Relaxed crystal structures

Mo6Fe3NiN2 (P21), relaxed in r2SCAN:
{"group": "P2_1", "cell": {"a": 6.684, "b": 6.667, "c": 6.701, "beta": 90.74}, "sites": [["Mo", "2a", 0.0468, 0, 0.0462], ["Mo", "2a", 0.1264, 0.3262, 0.2998], ["Mo", "2a", 0.202, 0.5799, 0.6234], ["Mo", "2a", 0.2936, 0.6745, 0.1257], ["Mo", "2a", 0.3784, 0.9188, 0.7949], ["Mo", "2a", 0.4553, 0.2522, 0.5475], ["Fe", "2a", 0.0718, 0.198, 0.6791], ["Fe", "2a", 0.3201, 0.3044, 0.9311], ["Fe", "2a", 0.4289, 0.0531, 0.1818], ["Ni", "2a", 0.1831, 0.9442, 0.4337], ["N", "2a", 0.125, 0.7513, 0.8717], ["N", "2a", 0.3744, 0.5025, 0.3758]]}

Zr2TaFe8Al (R3m), relaxed in r2SCAN:
{"group": "R3m", "cell": {"a": 4.908, "c": 24.036}, "sites": [["Zr", "3a", 0, 0, 0], ["Zr", "3a", 0, 0, 0.4957], ["Ta", "3a", 0, 0, 0.6222], ["Fe", "3a", 0, 0, 0.3097], ["Fe", "3a", 0, 0, 0.8096], ["Fe", "9b", 0.1669, 0.8331, 0.8935], ["Fe", "9b", 0.168, 0.832, 0.3931], ["Al", "3a", 0, 0, 0.124]]}
